Relaxed structures from a DFT study of the Si-terminated fluorite NiSi2(111) / 14.3 O atoms per nm² / Si-terminated fluorite NiSi2(111) junction

They can include metastable forms and reference structures, such as a clean host or a free molecule. Learned potentials proposed many of the starting structures, and made any amorphous part.

The stack (Ni43O9Si86), relaxed in r2SCAN under constraints:
138
Lattice="6.5966 0 0 -3.2983 9.5214 0 0 0 42" pbc="T T F"
Si 2.199 0 6.5
Si 5.497 1.904 6.5
Si 2.199 3.809 6.5
Si -1.099 5.713 6.5
Si 2.199 7.617 6.5
Ni 0 0 7.277
Ni 3.298 1.904 7.277
Ni 0 3.809 7.277
Ni 3.298 5.713 7.277
Ni 0 7.617 7.277
Si 4.398 0 8.055
Si 1.099 1.904 8.055
Si 4.398 3.809 8.055
Si 1.099 5.713 8.055
Si -2.199 7.617 8.055
Si 0 0 9.61
Si 3.298 1.904 9.61
Si 0 3.809 9.61
Si 3.298 5.713 9.61
Si 0 7.617 9.61
Ni 4.398 0 10.387
Ni 1.099 1.904 10.387
Ni 4.398 3.809 10.387
Ni 1.099 5.713 10.387
Ni -2.199 7.617 10.387
Si 2.199 0 11.164
Si 5.497 1.904 11.164
Si 2.199 3.809 11.164
Si -1.099 5.713 11.164
Si 2.199 7.617 11.164
Si 4.401 0.001 12.723
Si 1.095 1.92 12.717
Si 4.423 3.813 12.739
Si 1.116 5.703 12.745
Si -2.206 7.608 12.727
Ni 2.18 0.014 13.419
Ni 5.506 1.89 13.511
Ni 2.231 3.794 13.458
Ni -1.085 5.728 13.498
Ni 2.2 7.617 13.491
Si 3.304 1.897 14.305
Si 0.035 3.814 14.268
Si 3.3 5.7 14.312
Si 0.003 7.646 14.269
Si 3.304 9.5 14.327
Si 2.205 0.032 15.696
Si 5.526 1.887 15.892
Si 2.24 3.759 15.906
Si -1.081 5.716 15.927
Si 2.176 7.604 15.914
Ni 0.06 3.824 16.498
Ni -0.028 7.683 16.502
Ni 3.305 1.849 16.582
Ni 3.289 5.67 16.557
Ni -3.248 9.438 16.602
Si 4.461 3.759 17.372
Si 1.106 5.765 17.399
Si 1.024 1.91 17.46
Si -2.197 7.448 17.469
Si 4.591 0.186 17.687
Ni -1.001 9.404 18.011
O 0.821 6.428 18.915
O 4.774 3.508 18.958
Ni -0.089 0.66 19.057
O -1.772 6.68 19.082
Si -0.218 7.654 19.332
Si -0.731 2.662 19.864
O 0.437 3.802 20.136
O 2.867 4.895 20.087
Si 1.887 0.707 20.21
Si 3.838 6.147 20.337
O 2.483 2.249 20.379
Si 2.123 8.863 20.521
O 2.977 7.455 20.639
Si 1.926 3.737 20.755
O 5.12 2.495 21.329
Ni 0.013 8.677 21.307
O -1.643 5.842 21.45
Si 1.813 0.313 22.854
Si 5.08 2.301 22.943
Si 1.67 8.002 22.969
Si 1.761 4.157 23.06
Si -1.559 6.018 23.086
Ni 6.183 0.354 23.708
Ni 2.884 2.212 23.83
Ni -0.465 7.95 23.79
Ni -0.434 4.157 23.924
Ni 2.815 6.099 23.858
Si 3.982 0.337 24.441
Si 0.678 2.241 24.403
Si 3.933 4.151 24.42
Si -2.652 7.988 24.426
Si 0.642 6.063 24.479
Si 6.169 0.349 25.999
Si -0.442 7.975 26.045
Si 2.866 2.241 26.07
Si -0.429 4.161 26.129
Si 2.85 6.083 26.087
Ni 3.982 0.341 26.842
Ni 0.667 2.242 26.847
Ni 3.948 4.164 26.846
Ni -2.629 7.986 26.848
Ni 0.655 6.08 26.879
Si 1.776 0.353 27.598
Si 5.061 2.253 27.59
Si 1.757 4.16 27.592
Si -1.546 6.073 27.593
Si 1.775 7.974 27.604
Si 3.968 0.357 29.161
Si 0.67 2.261 29.161
Si 3.968 4.165 29.161
Si 0.67 6.069 29.161
Si -2.628 7.974 29.161
Ni 1.77 0.357 29.939
Ni 5.068 2.261 29.939
Ni 1.77 4.165 29.939
Ni -1.529 6.069 29.939
Ni 1.77 7.974 29.939
Si 6.167 0.357 30.716
Si 2.869 2.261 30.716
Si -0.429 4.165 30.716
Si 2.869 6.069 30.716
Si -0.429 7.974 30.716
Si 1.77 0.357 32.271
Si 5.068 2.261 32.271
Si 1.77 4.165 32.271
Si -1.529 6.069 32.271
Si 1.77 7.974 32.271
Ni 6.167 0.357 33.048
Ni 2.869 2.261 33.048
Ni -0.429 4.165 33.048
Ni 2.869 6.069 33.048
Ni -0.429 7.974 33.048
Si 3.968 0.357 33.826
Si 0.67 2.261 33.826
Si 3.968 4.165 33.826
Si 0.67 6.069 33.826
Si -2.628 7.974 33.826

The stack (Ni43O9Si86), relaxed in r2SCAN under constraints:
138
Lattice="6.5966 0 0 -3.2983 9.5214 0 0 0 42" pbc="T T F"
Si 2.199 0 6.5
Si 5.497 1.904 6.5
Si 2.199 3.809 6.5
Si -1.099 5.713 6.5
Si 2.199 7.617 6.5
Ni 0 0 7.277
Ni 3.298 1.904 7.277
Ni 0 3.809 7.277
Ni 3.298 5.713 7.277
Ni 0 7.617 7.277
Si 4.398 0 8.055
Si 1.099 1.904 8.055
Si 4.398 3.809 8.055
Si 1.099 5.713 8.055
Si -2.199 7.617 8.055
Si 0 0 9.61
Si 3.298 1.904 9.61
Si 0 3.809 9.61
Si 3.298 5.713 9.61
Si 0 7.617 9.61
Ni 4.398 0 10.387
Ni 1.099 1.904 10.387
Ni 4.398 3.809 10.387
Ni 1.099 5.713 10.387
Ni -2.199 7.617 10.387
Si 2.199 0 11.164
Si 5.497 1.904 11.164
Si 2.199 3.809 11.164
Si -1.099 5.713 11.164
Si 2.199 7.617 11.164
Si 4.403 0.006 12.726
Si 1.091 1.919 12.716
Si 4.421 3.815 12.743
Si 1.114 5.705 12.745
Si -2.204 7.608 12.731
Ni 2.18 0.016 13.412
Ni 5.508 1.898 13.517
Ni 2.221 3.789 13.451
Ni -1.082 5.726 13.495
Ni 2.2 7.623 13.486
Si 3.297 1.901 14.292
Si 0.036 3.825 14.297
Si 3.298 5.7 14.281
Si 0.002 7.645 14.26
Si -3.29 9.501 14.323
Si 2.209 0.033 15.693
Si 5.547 1.92 15.887
Si 2.23 3.756 15.903
Si -1.093 5.733 15.949
Si 2.186 7.609 15.924
Ni 0.062 3.85 16.543
Ni 3.265 5.67 16.5
Ni -0.036 7.691 16.481
Ni 3.313 1.845 16.554
Ni -3.238 9.452 16.593
Si 4.434 3.777 17.345
Si 1.001 1.905 17.485
Si 1.104 5.844 17.46
Si 4.598 0.197 17.607
Si -2.179 7.423 17.564
Ni -1.031 9.413 18.011
O 4.652 3.487 18.937
O 0.934 6.649 18.946
O -2.103 6.556 18.979
Ni -0.124 0.605 19.091
Si 0.482 8.207 19.325
Si -0.85 2.625 19.824
O 0.325 3.751 20.105
Si 1.911 0.626 20.193
O 2.697 4.906 20.178
Si 3.769 6.11 20.341
O 2.389 2.203 20.363
Si 1.803 3.68 20.749
O 3.115 7.466 20.924
Si 2.448 8.995 20.946
O 4.979 2.451 21.276
O -1.685 5.65 21.394
Ni 0.126 8.712 21.444
Si 1.679 0.082 22.806
Si 4.912 2.098 22.86
Si -1.682 5.752 23.027
Si 1.515 7.603 22.953
Si 1.614 3.908 23.059
Ni 5.996 0.075 23.416
Ni 2.734 1.957 23.791
Ni 2.682 5.827 23.841
Ni -0.608 7.714 23.752
Ni -0.581 3.891 23.897
Si 0.511 1.955 24.315
Si 3.788 7.744 24.342
Si 3.841 0.084 24.393
Si 3.79 3.891 24.397
Si 0.487 5.793 24.463
Si 6.02 0.097 25.853
Si 2.727 1.993 26.028
Si -0.583 7.734 26.003
Si -0.582 3.909 26.098
Si 2.704 5.828 26.063
Ni 3.86 0.095 26.784
Ni 0.514 1.971 26.763
Ni 3.799 3.912 26.81
Ni 0.503 5.833 26.834
Ni 3.813 7.757 26.764
Si 1.639 0.105 27.544
Si 4.919 2.003 27.548
Si 1.602 3.9 27.537
Si -1.701 5.834 27.54
Si 1.63 7.726 27.56
Si 3.819 0.107 29.108
Si 0.521 2.012 29.108
Si 3.819 3.916 29.108
Si 0.521 5.82 29.108
Si 3.819 7.724 29.108
Ni 1.62 0.107 29.886
Ni 4.918 2.012 29.886
Ni 1.62 3.916 29.886
Ni -1.678 5.82 29.886
Ni 1.62 7.724 29.886
Si 6.018 0.107 30.663
Si 2.719 2.012 30.663
Si -0.579 3.916 30.663
Si 2.719 5.82 30.663
Si -0.579 7.724 30.663
Si 1.62 0.107 32.218
Si 4.918 2.012 32.218
Si 1.62 3.916 32.218
Si -1.678 5.82 32.218
Si 1.62 7.724 32.218
Ni 6.018 0.107 32.995
Ni 2.719 2.012 32.995
Ni -0.579 3.916 32.995
Ni 2.719 5.82 32.995
Ni -0.579 7.724 32.995
Si 3.819 0.107 33.773
Si 0.521 2.012 33.773
Si 3.819 3.916 33.773
Si 0.521 5.82 33.773
Si 3.819 7.724 33.773

The stack (Ni41O9Si82), relaxed in r2SCAN under constraints:
132
Lattice="6.5966 0 0 -3.2983 9.5214 0 0 0 42" pbc="T T F"
Si 2.199 0 6.5
Si 5.497 1.904 6.5
Si 2.199 3.809 6.5
Si -1.099 5.713 6.5
Si 2.199 7.617 6.5
Ni 0 0 7.277
Ni 3.298 1.904 7.277
Ni 0 3.809 7.277
Ni 3.298 5.713 7.277
Ni 0 7.617 7.277
Si 4.398 0 8.055
Si 1.099 1.904 8.055
Si 4.398 3.809 8.055
Si 1.099 5.713 8.055
Si -2.199 7.617 8.055
Si 0 0 9.61
Si 3.298 1.904 9.61
Si 0 3.809 9.61
Si 3.298 5.713 9.61
Si 0 7.617 9.61
Ni 4.398 0 10.387
Ni 1.099 1.904 10.387
Ni 4.398 3.809 10.387
Ni 1.099 5.713 10.387
Ni -2.199 7.617 10.387
Si 2.199 0 11.164
Si 5.497 1.904 11.164
Si 2.199 3.809 11.164
Si -1.099 5.713 11.164
Si 2.199 7.617 11.164
Si 4.401 0.007 12.738
Si 1.09 1.888 12.719
Si 4.402 3.805 12.729
Si 1.081 5.713 12.716
Si -2.197 7.617 12.728
Ni 2.186 3.793 13.437
Ni 2.195 7.611 13.434
Ni 5.511 1.912 13.51
Ni -1.102 5.709 13.51
Ni -1.107 9.518 13.48
Si 3.305 1.879 14.295
Si 3.279 5.735 14.289
Si 0.014 7.635 14.287
Si 3.287 9.503 14.321
Si -0.002 3.807 14.376
Si 2.195 3.862 15.682
Si 2.117 7.614 15.817
Si 2.198 0.041 15.895
Si 5.504 1.937 15.949
Si -1.108 5.696 15.883
Ni 6.535 0.012 16.508
Ni 3.266 1.991 16.512
Ni 3.265 5.726 16.541
Ni -0.105 7.581 16.519
Ni 0.025 3.898 16.674
Si 4.444 3.819 17.415
Si 1.098 1.977 17.48
Si 1.224 5.9 17.688
Si -2.083 7.059 17.785
Ni 2.263 3.883 17.917
O -2.891 8.473 18.234
O 0.838 1.357 18.993
O 1.029 6.849 19.064
O -1.531 6.522 19.263
Si -2.281 9.367 19.489
O -0.724 8.911 19.672
Si -0.263 7.336 19.949
Si 2.191 3.66 20.151
O 2.928 2.296 20.803
O 0.646 3.682 20.801
O 3.383 9.099 20.759
O 2.98 4.95 20.857
Si 3.271 1.738 22.322
Si 0.04 3.561 22.33
Si 0.008 7.316 22.317
Si 3.263 5.413 22.405
Si 3.297 9.263 22.39
Ni 5.484 1.663 23.168
Ni -1.121 5.437 23.202
Ni 2.199 7.349 23.229
Ni -1.07 9.283 23.208
Ni 2.176 3.561 23.437
Si 1.088 1.641 23.796
Si 4.385 3.548 23.836
Si 1.068 5.47 23.824
Si -2.178 7.375 23.774
Si 1.108 9.263 23.789
Si 5.483 1.652 25.417
Si -1.114 5.459 25.447
Si -1.096 9.27 25.445
Si 2.186 7.374 25.459
Si 2.195 3.554 25.604
Ni -2.204 7.371 26.242
Ni 1.079 1.64 26.257
Ni 4.396 3.555 26.274
Ni 1.08 5.476 26.263
Ni 1.096 9.273 26.262
Si 3.289 1.641 26.989
Si -0.016 3.555 26.993
Si 3.293 5.475 26.987
Si -0.014 7.379 26.984
Si 3.288 9.264 26.98
Si 1.084 1.653 28.56
Si 4.382 3.557 28.56
Si 1.084 5.462 28.56
Si -2.214 7.366 28.56
Si 1.084 9.27 28.56
Ni 3.283 1.653 29.338
Ni -0.015 3.557 29.338
Ni 3.283 5.462 29.338
Ni -0.015 7.366 29.338
Ni 3.283 9.27 29.338
Si 5.482 1.653 30.115
Si 2.184 3.557 30.115
Si -1.115 5.462 30.115
Si 2.184 7.366 30.115
Si -1.115 9.27 30.115
Si 3.283 1.653 31.67
Si -0.015 3.557 31.67
Si 3.283 5.462 31.67
Si -0.015 7.366 31.67
Si 3.283 9.27 31.67
Ni 5.482 1.653 32.447
Ni 2.184 3.557 32.447
Ni -1.115 5.462 32.447
Ni 2.184 7.366 32.447
Ni -1.115 9.27 32.447
Si 1.084 1.653 33.225
Si 4.382 3.557 33.225
Si 1.084 5.462 33.225
Si -2.214 7.366 33.225
Si 1.084 9.27 33.225

The stack (Ni43O9Si86), relaxed in r2SCAN under constraints:
138
Lattice="6.5966 0 0 -3.2983 9.5214 0 0 0 42" pbc="T T F"
Si 2.199 0 6.5
Si 5.497 1.904 6.5
Si 2.199 3.809 6.5
Si -1.099 5.713 6.5
Si 2.199 7.617 6.5
Ni 0 0 7.277
Ni 3.298 1.904 7.277
Ni 0 3.809 7.277
Ni 3.298 5.713 7.277
Ni 0 7.617 7.277
Si 4.398 0 8.055
Si 1.099 1.904 8.055
Si 4.398 3.809 8.055
Si 1.099 5.713 8.055
Si -2.199 7.617 8.055
Si 0 0 9.61
Si 3.298 1.904 9.61
Si 0 3.809 9.61
Si 3.298 5.713 9.61
Si 0 7.617 9.61
Ni 4.398 0 10.387
Ni 1.099 1.904 10.387
Ni 4.398 3.809 10.387
Ni 1.099 5.713 10.387
Ni -2.199 7.617 10.387
Si 2.199 0 11.164
Si 5.497 1.904 11.164
Si 2.199 3.809 11.164
Si -1.099 5.713 11.164
Si 2.199 7.617 11.164
Si 1.095 1.916 12.716
Si 4.424 3.82 12.74
Si 1.114 5.709 12.743
Si -2.206 7.61 12.73
Si 1.102 9.52 12.722
Ni 2.185 0.011 13.424
Ni 2.227 3.792 13.449
Ni 5.503 1.892 13.504
Ni -1.081 5.737 13.502
Ni 2.195 7.622 13.496
Si 3.296 1.899 14.289
Si 0.032 3.822 14.256
Si 3.302 5.703 14.291
Si -0.002 7.647 14.3
Si -3.285 9.503 14.314
Si 2.219 0.036 15.715
Si 5.54 1.917 15.864
Si 2.234 3.768 15.888
Si 2.199 7.608 15.92
Si -1.092 5.749 15.961
Ni 0.056 3.834 16.483
Ni 3.282 5.675 16.522
Ni 3.306 1.862 16.561
Ni 0.001 7.715 16.56
Ni -3.228 9.466 16.585
Si 1.017 1.928 17.448
Si 4.451 3.779 17.35
Si 1.088 5.737 17.393
Si 4.586 0.184 17.538
Si -2.273 7.465 17.59
Ni -1.062 9.406 18.069
O 4.778 3.544 18.934
O 0.772 6.349 18.937
Ni -0.134 0.654 19.031
O 4.197 6.857 19.131
Si 0.397 7.968 19.064
Si -0.719 2.692 19.82
O 0.501 3.771 20.083
O 2.841 4.849 20.249
Si 1.756 0.654 20.255
O 2.484 2.143 20.371
Si 3.699 6.176 20.482
Si 1.935 8.966 20.521
Si 1.939 3.623 20.795
O 2.705 7.358 21.181
O 5.191 2.64 21.308
O -1.61 5.908 21.417
Ni 0.893 9.439 22.471
Si 1.901 0.015 22.703
Si 5.166 1.981 22.797
Si 2.051 7.522 22.867
Si -1.388 5.715 23.049
Si 1.93 3.786 23.118
Ni 3.063 9.515 23.727
Ni 3.059 1.823 23.83
Ni -0.235 7.618 23.797
Ni -0.275 3.807 23.892
Ni 3.024 5.696 23.921
Si 0.838 1.874 24.394
Si 4.129 3.76 24.446
Si 0.828 5.714 24.445
Si -2.439 7.631 24.41
Si 0.86 9.491 24.687
Si 3.053 9.518 26.013
Si 3.044 1.872 26.077
Si -0.264 3.797 26.113
Si 3.034 5.713 26.134
Si -0.249 7.62 26.055
Ni 0.848 1.884 26.852
Ni 4.126 3.784 26.878
Ni 0.824 5.71 26.886
Ni -2.443 7.629 26.853
Ni 0.871 9.507 26.945
Si 5.255 1.899 27.627
Si 1.93 3.798 27.612
Si -1.371 5.701 27.61
Si 1.961 7.597 27.627
Si -1.348 9.514 27.631
Si 0.85 1.891 29.189
Si 4.148 3.795 29.189
Si 0.85 5.699 29.189
Si -2.449 7.604 29.189
Si 0.85 9.508 29.189
Ni 5.247 1.891 29.966
Ni 1.949 3.795 29.966
Ni -1.349 5.699 29.966
Ni 1.949 7.604 29.966
Ni -1.349 9.508 29.966
Si 3.049 1.891 30.744
Si -0.25 3.795 30.744
Si 3.049 5.699 30.744
Si -0.25 7.604 30.744
Si 3.049 9.508 30.744
Si 5.247 1.891 32.298
Si 1.949 3.795 32.298
Si -1.349 5.699 32.298
Si 1.949 7.604 32.298
Si -1.349 9.508 32.298
Ni 3.049 1.891 33.076
Ni -0.25 3.795 33.076
Ni 3.049 5.699 33.076
Ni -0.25 7.604 33.076
Ni 3.049 9.508 33.076
Si 0.85 1.891 33.853
Si 4.148 3.795 33.853
Si 0.85 5.699 33.853
Si -2.449 7.604 33.853
Si 0.85 9.508 33.853

The stack (Ni43O9Si86), relaxed in r2SCAN under constraints:
138
Lattice="6.5966 0 0 -3.2983 9.5214 0 0 0 42" pbc="T T F"
Si 2.199 0 6.5
Si 5.497 1.904 6.5
Si 2.199 3.809 6.5
Si -1.099 5.713 6.5
Si 2.199 7.617 6.5
Ni 0 0 7.277
Ni 3.298 1.904 7.277
Ni 0 3.809 7.277
Ni 3.298 5.713 7.277
Ni 0 7.617 7.277
Si 4.398 0 8.055
Si 1.099 1.904 8.055
Si 4.398 3.809 8.055
Si 1.099 5.713 8.055
Si -2.199 7.617 8.055
Si 0 0 9.61
Si 3.298 1.904 9.61
Si 0 3.809 9.61
Si 3.298 5.713 9.61
Si 0 7.617 9.61
Ni 4.398 0 10.387
Ni 1.099 1.904 10.387
Ni 4.398 3.809 10.387
Ni 1.099 5.713 10.387
Ni -2.199 7.617 10.387
Si 2.199 0 11.164
Si 5.497 1.904 11.164
Si 2.199 3.809 11.164
Si -1.099 5.713 11.164
Si 2.199 7.617 11.164
Si 1.11 1.917 12.729
Si 4.413 3.824 12.739
Si 1.119 5.708 12.748
Si -2.199 7.612 12.725
Si 1.101 9.517 12.721
Ni 2.193 0 13.44
Ni 5.497 1.903 13.462
Ni 2.23 3.804 13.491
Ni -1.083 5.737 13.489
Ni 2.205 7.613 13.491
Si 0.014 3.812 14.233
Si 0.008 0.002 14.252
Si 3.308 1.887 14.291
Si 3.318 5.709 14.336
Si 0.011 7.641 14.302
Si 2.179 0.009 15.793
Si 5.496 1.908 15.844
Si -1.052 5.731 15.924
Si 2.215 7.609 15.904
Si 2.275 3.781 15.985
Ni 0.06 3.791 16.445
Ni 3.285 9.517 16.491
Ni 3.302 1.827 16.554
Ni 3.358 5.724 16.597
Ni 0.033 7.689 16.556
Si 1.118 5.701 17.31
Si 1.071 1.874 17.395
Si 4.495 3.712 17.386
Si -2.148 7.735 17.38
Si 4.542 0.025 17.563
Ni -0.559 8.784 18.834
O 4.704 3.191 18.921
O 0.737 5.856 18.897
Ni 0.019 0.52 18.984
O -1.72 5.877 19.561
Si -0.354 6.76 19.69
Si -0.804 2.419 19.874
O 2.68 7.326 19.961
O 2.726 4.663 20.129
Si 1.819 8.743 20.112
O 0.31 3.569 20.229
Si 3.502 6.028 20.384
Si 1.755 0.561 20.452
O 2.406 2.086 20.497
Si 1.802 3.551 20.834
O 5.011 2.246 21.316
Ni -0.063 8.248 21.291
O 3.992 6.194 21.949
Si -0.955 6.308 22.419
Si 1.754 0.424 22.916
Si 5.028 2.386 22.936
Si 1.664 8.235 22.859
Si 1.7 4.23 23.054
Ni 2.78 6.231 23.644
Ni -0.495 4.383 23.731
Ni 6.156 0.49 23.779
Ni 2.844 2.336 23.836
Ni -0.49 8.09 23.778
Si 3.953 0.47 24.407
Si 0.612 2.418 24.373
Si 3.927 4.295 24.401
Si -2.657 8.111 24.438
Si 0.667 6.231 24.457
Si 2.911 6.225 25.932
Si 6.188 0.49 26.017
Si -0.436 4.329 25.988
Si -0.429 8.119 26.023
Si 2.886 2.409 26.052
Ni 3.99 0.497 26.805
Ni 0.672 2.424 26.787
Ni 3.971 4.327 26.809
Ni 0.718 6.221 26.793
Ni -2.613 8.116 26.821
Si 1.779 0.514 27.549
Si 5.075 2.414 27.549
Si 1.781 4.315 27.556
Si -1.503 6.215 27.551
Si 1.791 8.123 27.564
Si 3.984 0.509 29.116
Si 0.685 2.414 29.116
Si 3.984 4.318 29.116
Si 0.685 6.222 29.116
Si -2.613 8.126 29.116
Ni 1.785 0.509 29.893
Ni 5.083 2.414 29.893
Ni 1.785 4.318 29.893
Ni -1.514 6.222 29.893
Ni 1.785 8.126 29.893
Si 6.183 0.509 30.67
Si 2.884 2.414 30.67
Si -0.414 4.318 30.67
Si 2.884 6.222 30.67
Si -0.414 8.126 30.67
Si 1.785 0.509 32.225
Si 5.083 2.414 32.225
Si 1.785 4.318 32.225
Si -1.514 6.222 32.225
Si 1.785 8.126 32.225
Ni 6.183 0.509 33.003
Ni 2.884 2.414 33.003
Ni -0.414 4.318 33.003
Ni 2.884 6.222 33.003
Ni -0.414 8.126 33.003
Si 3.984 0.509 33.78
Si 0.685 2.414 33.78
Si 3.984 4.318 33.78
Si 0.685 6.222 33.78
Si -2.613 8.126 33.78

The stack (Ni42O9Si84), relaxed in r2SCAN under constraints:
135
Lattice="6.5966 0 0 -3.2983 9.5214 0 0 0 42" pbc="T T F"
Si 2.199 0 6.5
Si 5.497 1.904 6.5
Si 2.199 3.809 6.5
Si -1.099 5.713 6.5
Si 2.199 7.617 6.5
Ni 0 0 7.277
Ni 3.298 1.904 7.277
Ni 0 3.809 7.277
Ni 3.298 5.713 7.277
Ni 0 7.617 7.277
Si 4.398 0 8.055
Si 1.099 1.904 8.055
Si 4.398 3.809 8.055
Si 1.099 5.713 8.055
Si -2.199 7.617 8.055
Si 0 0 9.61
Si 3.298 1.904 9.61
Si 0 3.809 9.61
Si 3.298 5.713 9.61
Si 0 7.617 9.61
Ni 4.398 0 10.387
Ni 1.099 1.904 10.387
Ni 4.398 3.809 10.387
Ni 1.099 5.713 10.387
Ni -2.199 7.617 10.387
Si 2.199 0 11.164
Si 5.497 1.904 11.164
Si 2.199 3.809 11.164
Si -1.099 5.713 11.164
Si 2.199 7.617 11.164
Si 1.099 1.89 12.73
Si 4.396 3.819 12.713
Si 1.087 5.722 12.729
Si -2.197 7.616 12.734
Si 1.109 9.509 12.731
Ni 5.491 1.918 13.46
Ni 2.197 3.811 13.455
Ni -1.111 5.716 13.5
Ni 2.197 7.601 13.502
Ni -1.081 9.508 13.478
Si 0.006 0.003 14.239
Si 3.306 1.89 14.271
Si -0.016 3.815 14.275
Si 3.301 5.721 14.326
Si 0.007 7.609 14.344
Si 2.196 3.797 15.72
Si 5.49 1.906 15.862
Si -1.101 5.718 15.924
Si 2.211 7.614 15.947
Si -1.061 9.489 15.908
Ni 0.016 0.028 16.449
Ni 3.316 1.878 16.534
Ni -0.015 3.81 16.537
Ni 3.293 5.692 16.619
Ni 0.014 7.596 16.623
Si 1.098 1.854 17.259
Si 4.407 3.776 17.343
Si 1.089 5.725 17.412
Si -2.2 7.717 17.424
Si 1.183 9.491 17.464
Ni 2.122 3.708 17.984
O -2.368 8.221 18.991
O 1.401 9.463 19.103
O 0.011 1.589 19.794
Si 1.025 2.889 19.859
O -1.562 6.259 20.265
Si 5.632 0.398 20.365
O 0.149 4.181 20.36
O 4.129 3.824 20.509
Si -2.083 7.792 20.543
Si -1.233 4.822 20.902
O 2.044 2.452 21.076
O -0.786 8.578 21.206
O 4.53 1.35 21.339
Si 3.54 2.766 21.613
Ni 3.035 8.58 22.135
Si -1.202 8.716 22.827
Si 1.939 6.728 22.936
Si 5.195 1.033 22.978
Si -1.298 4.873 23.181
Ni 0.809 0.954 23.723
Ni 4.108 2.961 23.777
Ni 4.182 6.852 23.772
Ni 0.942 8.672 23.83
Ni 0.879 4.919 23.864
Si 3.027 1.052 24.402
Si -0.201 2.935 24.396
Si 3.06 4.895 24.445
Si -0.223 6.823 24.43
Si 3.076 8.636 24.578
Si 0.885 1.061 25.985
Si 4.178 2.957 26.02
Si 4.187 6.776 26.031
Si 0.915 4.843 26.071
Si 0.883 8.689 26.059
Ni 3.071 1.053 26.835
Ni -0.214 2.941 26.829
Ni -0.216 6.767 26.825
Ni 3.119 4.88 26.853
Ni 3.086 8.675 26.88
Si 5.271 1.063 27.587
Si 1.994 2.968 27.577
Si -1.296 4.853 27.593
Si 1.982 6.761 27.592
Si -1.316 8.673 27.599
Si 3.079 1.055 29.153
Si -0.219 2.959 29.153
Si 3.079 4.863 29.153
Si -0.219 6.767 29.153
Si 3.079 8.672 29.153
Ni 5.278 1.055 29.931
Ni 1.98 2.959 29.931
Ni -1.319 4.863 29.931
Ni 1.98 6.767 29.931
Ni -1.319 8.672 29.931
Si 0.88 1.055 30.708
Si 4.178 2.959 30.708
Si 0.88 4.863 30.708
Si 4.178 6.767 30.708
Si 0.88 8.672 30.708
Si 5.278 1.055 32.263
Si 1.98 2.959 32.263
Si -1.319 4.863 32.263
Si 1.98 6.767 32.263
Si -1.319 8.672 32.263
Ni 0.88 1.055 33.04
Ni 4.178 2.959 33.04
Ni 0.88 4.863 33.04
Ni 4.178 6.767 33.04
Ni 0.88 8.672 33.04
Si 3.079 1.055 33.818
Si -0.219 2.959 33.818
Si 3.079 4.863 33.818
Si -0.219 6.767 33.818
Si 3.079 8.672 33.818
